Relaxed surfaces of Cu15Si4 (I-43d)

Miller indices refer to the conventional cell with roughly a = 9.6 Å. A slab's termination, or an adsorbate's site, needn't be the most stable one. Unless it was free, the lattice is the bulk crystal's, which may come from another functional.

A (100) slab (90 Cu and 24 Si atoms), relaxed in r2SCAN:
114
Lattice="9.6125 0 0 0 9.6125 0 0 0 28.5588" pbc="T T F"
Cu 7.012 1.2 7.431
Cu 5.851 3.486 7.549
Cu 3.606 0.916 7.557
Si 4.315 5.337 7.594
Si 5.462 9.07 7.586
Cu 3.617 7.622 7.9
Cu 6.075 6.774 8.001
Cu 8.037 5.113 8.334
Cu 0.076 7.092 8.301
Cu 7.73 8.672 8.321
Cu 1.516 9.187 8.319
Cu 2.107 5.531 8.449
Cu 9.251 1.093 8.547
Cu 3.605 3.369 8.597
Cu 0.38 3.679 8.629
Si 1.898 1.856 8.951
Si 7.651 2.851 8.979
Cu 5.374 1.517 9.144
Cu 5.885 4.758 9.58
Cu 3.63 9.399 9.674
Cu 3.999 6.2 9.935
Si 7.699 6.802 9.895
Si 1.98 7.543 9.909
Cu 5.761 8.295 9.917
Cu 0.365 5.701 10.221
Cu 9.309 8.601 10.223
Cu 7.493 0.772 10.386
Cu 2.067 3.883 10.532
Cu 9.54 2.357 10.674
Cu 1.585 0.429 10.863
Cu 3.555 2.039 10.879
Cu 7.993 4.417 10.878
Cu 6.21 2.742 11.083
Si 5.226 0.412 11.477
Si 4.403 4.37 11.481
Cu 5.988 6.34 11.54
Cu 3.751 7.949 11.638
Cu 2.341 5.962 11.846
Cu 7.285 8.42 11.873
Cu 8.626 6.387 12.214
Cu 1.084 8.068 12.238
Si 9.166 0.434 12.266
Si 0.44 4.363 12.292
Cu 1.313 2.049 12.717
Cu 8.336 2.787 12.779
Cu 3.239 0.37 12.923
Cu 4.771 2.379 13.041
Cu 6.35 4.398 13.01
Cu 6.856 0.871 13.155
Cu 2.794 3.975 13.202
Cu 4.442 5.926 13.434
Cu 5.216 8.565 13.488
Si 6.822 6.799 13.824
Cu 0.863 6.12 13.904
Si 2.814 7.639 13.886
Cu 8.776 8.324 13.897
Cu 1.222 0 14.279
Cu 8.424 4.806 14.279
Cu 8.776 1.288 14.662
Si 2.814 1.974 14.673
Si 6.822 2.814 14.735
Cu 0.863 3.492 14.655
Cu 5.216 1.047 15.071
Cu 4.442 3.686 15.125
Cu 2.794 5.637 15.356
Cu 6.856 8.742 15.404
Cu 6.35 5.214 15.549
Cu 4.771 7.234 15.518
Cu 3.239 9.243 15.635
Cu 8.336 6.825 15.78
Cu 1.313 7.564 15.842
Cu 1.084 1.544 16.32
Cu 8.626 3.226 16.345
Si 0.44 5.249 16.267
Si 9.166 9.178 16.293
Cu 7.285 1.192 16.686
Cu 2.341 3.651 16.713
Cu 3.751 1.664 16.921
Cu 5.988 3.273 17.018
Si 4.403 5.242 17.078
Si 5.226 9.201 17.082
Cu 6.21 6.87 17.476
Cu 7.993 5.196 17.681
Cu 3.555 7.574 17.679
Cu 1.585 9.184 17.696
Cu 9.54 7.255 17.885
Cu 2.067 5.73 18.026
Cu 7.493 8.841 18.172
Cu 9.309 1.012 18.336
Cu 0.365 3.912 18.338
Cu 5.761 1.318 18.642
Si 1.98 2.07 18.649
Cu 3.999 3.413 18.623
Si 7.699 2.811 18.664
Cu 3.63 0.214 18.885
Cu 5.885 4.855 18.978
Cu 5.374 8.095 19.414
Si 7.651 6.762 19.58
Si 1.898 7.757 19.608
Cu 0.38 5.934 19.93
Cu 3.605 6.243 19.962
Cu 9.251 8.52 20.012
Cu 2.107 4.081 20.11
Cu 1.516 0.426 20.239
Cu 7.73 0.941 20.238
Cu 8.037 4.5 20.225
Cu 0.076 2.521 20.257
Cu 6.075 2.839 20.558
Cu 3.617 1.99 20.658
Si 5.462 0.543 20.972
Si 4.315 4.275 20.965
Cu 5.851 6.127 21.01
Cu 3.606 8.696 21.002
Cu 7.012 8.412 21.128

A (100) slab (90 Cu and 24 Si atoms), relaxed in r2SCAN with the first 44 atoms held:
114
Lattice="9.6125 0 0 0 9.6125 0 0 0 28.1862" pbc="T T F"
Si 5.23 0.424 11.452
Si 4.382 4.382 11.452
Cu 5.888 6.369 11.504
Cu 3.724 8.05 11.504
Cu 2.403 6.008 11.876
Cu 7.209 8.411 11.876
Cu 8.531 6.369 12.249
Cu 1.082 8.05 12.249
Si 9.188 0.424 12.3
Si 0.424 4.382 12.3
Cu 1.321 2.03 12.717
Cu 8.291 2.776 12.717
Cu 3.244 0.373 12.958
Cu 6.369 4.434 12.958
Cu 4.806 2.403 13.078
Cu 6.837 0.84 13.197
Cu 2.776 3.966 13.197
Cu 4.434 5.888 13.439
Cu 5.179 8.531 13.439
Cu 0.84 6.127 13.907
Si 6.785 6.785 13.855
Si 2.827 7.634 13.855
Cu 8.772 8.291 13.907
Cu 1.202 0 14.279
Cu 8.411 4.806 14.279
Cu 8.772 1.321 14.652
Si 2.827 1.979 14.704
Si 6.785 2.827 14.704
Cu 0.84 3.485 14.652
Cu 5.179 1.082 15.12
Cu 4.434 3.724 15.12
Cu 2.776 5.647 15.361
Cu 6.837 8.772 15.361
Cu 4.806 7.209 15.481
Cu 6.369 5.179 15.601
Cu 3.244 9.24 15.601
Cu 8.291 6.837 15.842
Cu 1.321 7.582 15.842
Cu 1.082 1.563 16.31
Cu 8.531 3.244 16.31
Si 0.424 5.23 16.258
Si 9.188 9.188 16.258
Cu 7.209 1.202 16.683
Cu 2.403 3.605 16.683
Cu 6.957 1.237 7.318
Cu 2.655 3.569 7.318
Cu 3.923 1.423 7.506
Cu 5.689 3.383 7.506
Si 4.236 5.3 7.539
Si 5.376 9.118 7.539
Cu 6.021 6.83 7.89
Cu 3.592 7.588 7.89
Cu 8.171 5.169 8.311
Cu 0 7.209 8.298
Cu 1.442 9.25 8.311
Cu 1.961 5.655 8.36
Cu 7.651 8.763 8.36
Cu 9.203 1.145 8.531
Cu 0.409 3.661 8.531
Si 1.99 1.919 8.903
Si 7.622 2.888 8.903
Cu 5.574 1.328 9.258
Cu 4.039 3.478 9.258
Cu 6.022 4.902 9.449
Cu 3.59 9.517 9.449
Cu 3.928 6.122 9.872
Si 7.636 6.825 9.87
Si 1.977 7.594 9.87
Cu 5.684 8.297 9.872
Cu 0.361 5.812 10.266
Cu 9.252 8.607 10.266
Cu 7.599 0.889 10.559
Cu 0 2.403 10.649
Cu 2.013 3.917 10.559
Cu 1.575 0.391 10.822
Cu 8.038 4.415 10.822
Cu 3.453 1.974 11.02
Cu 6.159 2.832 11.02
Cu 3.687 1.565 17.009
Cu 5.925 3.241 17.009
Si 4.377 5.239 17.104
Si 5.235 9.18 17.104
Cu 6.081 6.855 17.606
Cu 3.532 7.564 17.606
Cu 7.979 5.208 17.698
Cu 1.634 9.211 17.698
Cu 0 7.209 17.855
Cu 2.041 5.677 17.99
Cu 7.572 8.742 17.99
Cu 9.278 0.967 18.31
Cu 0.334 3.839 18.31
Cu 5.673 1.372 18.63
Cu 3.94 3.434 18.63
Si 1.945 2.022 18.675
Si 7.667 2.785 18.675
Cu 3.693 0.071 19.003
Cu 5.919 4.735 19.003
Si 7.669 6.748 19.58
Si 1.943 7.671 19.58
Cu 3.736 6.13 19.705
Cu 5.876 8.289 19.705
Cu 0.35 5.92 19.905
Cu 9.263 8.499 19.905
Cu 7.574 0.747 20.117
Cu 2.039 4.059 20.117
Cu 1.565 0.334 20.241
Cu 0 2.403 20.235
Cu 8.047 4.472 20.241
Cu 3.544 2.026 20.63
Cu 6.069 2.78 20.63
Si 5.316 0.547 20.97
Si 4.296 4.259 20.97
Cu 5.828 6.099 20.971
Cu 3.785 8.32 20.971

A (110) slab (60 Cu and 16 Si atoms), relaxed in r2SCAN with the first 27 atoms held:
76
Lattice="8.3247 0 0 -2.7749 7.8486 0 0 0 27.3942" pbc="T T F"
Si 1.632 1.269 11.497
Si 0.245 5.194 11.497
Cu -1.742 6.662 11.837
Cu 4.1 4.017 11.999
Si 5.795 2.309 12.097
Cu 7.631 0.491 12.347
Cu 2.42 5.793 12.339
Cu 0.493 7.452 12.526
Cu 1.325 3.331 12.866
Cu -1.45 4.425 13.026
Cu 3.469 1.962 13.196
Cu 4.655 5.994 13.367
Cu 5.474 0.398 13.527
Cu 1.312 0.986 13.867
Cu 0.694 5.396 14.046
Cu 7.43 2.251 14.054
Si 3.02 4.271 14.296
Cu 5.195 3.242 14.394
Cu -1.463 6.465 14.556
Si 3.428 0 14.896
Si 7.59 0 14.896
Cu 2.699 6.465 15.236
Cu 1.033 3.242 15.397
Si -1.143 4.271 15.496
Cu 3.268 2.251 15.737
Cu 4.856 5.396 15.745
Cu 5.474 0.986 15.924
Cu 4.11 5.055 7.332
Cu 6.322 1.431 7.382
Cu 1.828 6.162 7.49
Si 0.125 0.341 7.571
Cu -0.445 7.239 7.664
Cu 4.152 2.617 7.877
Si 2.062 3.918 8.042
Si 6.205 3.875 8.039
Cu -0.068 2.636 8.303
Si 4.366 0.401 8.574
Cu 2.057 1.567 8.74
Cu 3.757 7.209 8.7
Cu 5.961 6.119 8.761
Cu -0.072 4.991 8.889
Cu 4.038 4.345 9.603
Cu 6.088 2.082 9.696
Cu 2.026 5.877 9.914
Cu 0.027 0.481 9.976
Cu -0.089 7.315 10.112
Cu 1.815 3.501 10.42
Cu 3.767 1.883 10.582
Cu 6.308 4.455 10.575
Si 4.405 6.273 10.919
Cu 5.43 0.11 10.993
Cu -0.365 2.737 11.198
Cu 1.293 0.38 16.266
Cu 0.555 5.96 16.477
Cu 7.63 1.928 16.568
Cu 2.765 4.456 16.781
Cu 5.502 3.322 16.935
Cu 4.593 7.398 17.193
Cu 3.488 0.445 17.328
Cu -1.733 5.826 17.354
Si 1.614 2.303 17.632
Cu -0.118 3.976 17.733
Cu 2.438 6.694 18.182
Si 5.72 1.208 18.423
Si 4.408 5.137 18.533
Cu 3.764 2.736 18.585
Cu 1.344 0.075 18.81
Si 0.24 6.132 18.983
Cu -0.431 1.818 19.105
Cu 2.053 4.482 19.108
Cu 6.004 3.4 19.345
Cu 4.476 7.345 19.55
Cu 3.722 0.472 19.674
Cu -1.961 5.739 19.805
Cu 1.791 2.197 19.983
Cu -0.103 4.048 20.165

A (211) slab (90 Cu and 24 Si atoms), relaxed in r2SCAN with the first 38 atoms held:
114
Lattice="8.3247 0 0 0 13.5942 0 0 0 25.4083" pbc="T T F"
Cu 3.808 9.694 10.994
Cu 7.97 10.697 10.994
Cu 8.262 8.166 11.084
Cu 4.1 12.226 11.084
Cu 4.655 1.029 11.28
Cu 0.493 5.769 11.28
Si 0.653 3.399 11.676
Si 4.815 3.399 11.676
Cu 2.712 7.299 11.769
Cu 6.875 13.093 11.769
Si 1.632 9.596 12.023
Si 5.795 10.796 12.023
Cu 6.862 2.03 12.074
Cu 2.699 4.767 12.074
Cu 0.694 0.85 12.167
Cu 4.856 5.947 12.167
Cu 5.487 8.326 12.177
Cu 1.325 12.066 12.177
Cu 2.699 2.37 12.663
Cu 6.862 4.427 12.663
Si 3.02 0 12.946
Si 7.182 6.797 12.946
Cu 7.631 9.346 13.148
Cu 3.469 11.045 13.148
Cu 1.033 7.639 13.545
Cu 5.195 12.753 13.545
Cu 4.856 1.699 13.639
Cu 0.694 5.098 13.639
Cu 3.268 8.667 13.747
Cu 7.43 11.724 13.747
Cu 0.493 2.557 13.927
Cu 4.655 4.24 13.927
Si 7.182 0.6 13.985
Si 3.02 6.197 13.985
Cu 5.474 9.856 14.217
Cu 1.312 10.536 14.217
Cu 5.195 7.137 14.414
Cu 1.033 13.254 14.414
Cu 1.039 2.888 7.345
Cu 5.201 3.909 7.345
Cu 5.503 1.303 7.389
Cu 1.341 5.494 7.389
Cu 1.909 7.848 7.522
Cu 6.071 12.543 7.522
Cu 8.206 0.524 7.761
Cu 4.044 6.273 7.761
Si 2.049 10.228 7.8
Si 6.211 10.163 7.8
Si 7.183 2.79 8.004
Si 3.021 4.007 8.004
Cu 4.128 8.858 7.994
Cu 8.291 11.533 7.994
Cu 2.848 1.581 8.231
Cu 7.011 5.216 8.231
Cu 6.257 7.613 8.22
Cu 2.094 12.779 8.22
Cu 8.245 9.194 8.622
Cu 4.083 11.198 8.622
Si 0.186 6.863 8.974
Si 4.349 13.528 8.974
Cu 4.868 2.54 9.36
Cu 0.706 4.257 9.36
Cu 6.587 0.794 9.657
Cu 2.425 6.003 9.657
Cu 0.526 1.833 9.777
Cu 4.688 4.965 9.777
Cu 2.054 8.579 9.78
Cu 6.217 11.812 9.78
Si 4.397 7.429 9.984
Cu 6.082 9.303 10.032
Cu 1.919 11.089 10.032
Si 0.235 12.962 9.984
Cu 2.702 3.119 10.274
Cu 6.864 3.678 10.274
Cu 2.408 0.327 10.482
Cu 6.571 6.47 10.482
Cu 6.567 2.918 14.943
Cu 2.404 3.879 14.943
Cu 2.682 1.374 15.002
Cu 6.844 5.423 15.002
Cu 7.418 7.813 15.169
Cu 3.256 12.579 15.169
Cu 5.565 0.522 15.679
Cu 1.402 6.275 15.679
Si 3.428 10.204 15.682
Si 7.59 10.187 15.682
Cu 1.27 8.78 15.904
Cu 5.432 11.611 15.904
Cu 8.263 1.488 16.015
Si 4.378 2.78 15.969
Si 0.215 4.017 15.969
Cu 4.101 5.309 16.015
Cu 3.511 7.726 16.105
Cu 7.674 12.665 16.105
Cu 5.48 9.193 16.67
Cu 1.317 11.198 16.67
Si 5.786 6.855 16.916
Si 1.624 13.537 16.916
Cu 1.95 2.446 17.137
Cu 6.112 4.351 17.137
Cu 3.754 0.792 17.341
Cu 7.916 6.005 17.341
Cu 7.723 8.487 17.546
Cu 3.561 11.904 17.546
Cu 5.914 1.946 17.699
Cu 1.752 4.851 17.699
Cu 2.751 9.352 17.784
Cu 6.913 11.039 17.784
Si 1.531 7.29 17.908
Si 5.694 13.101 17.908
Cu 8.06 3.063 18.019
Cu 3.897 3.734 18.019
Cu 7.855 0.46 18.141
Cu 3.692 6.337 18.141
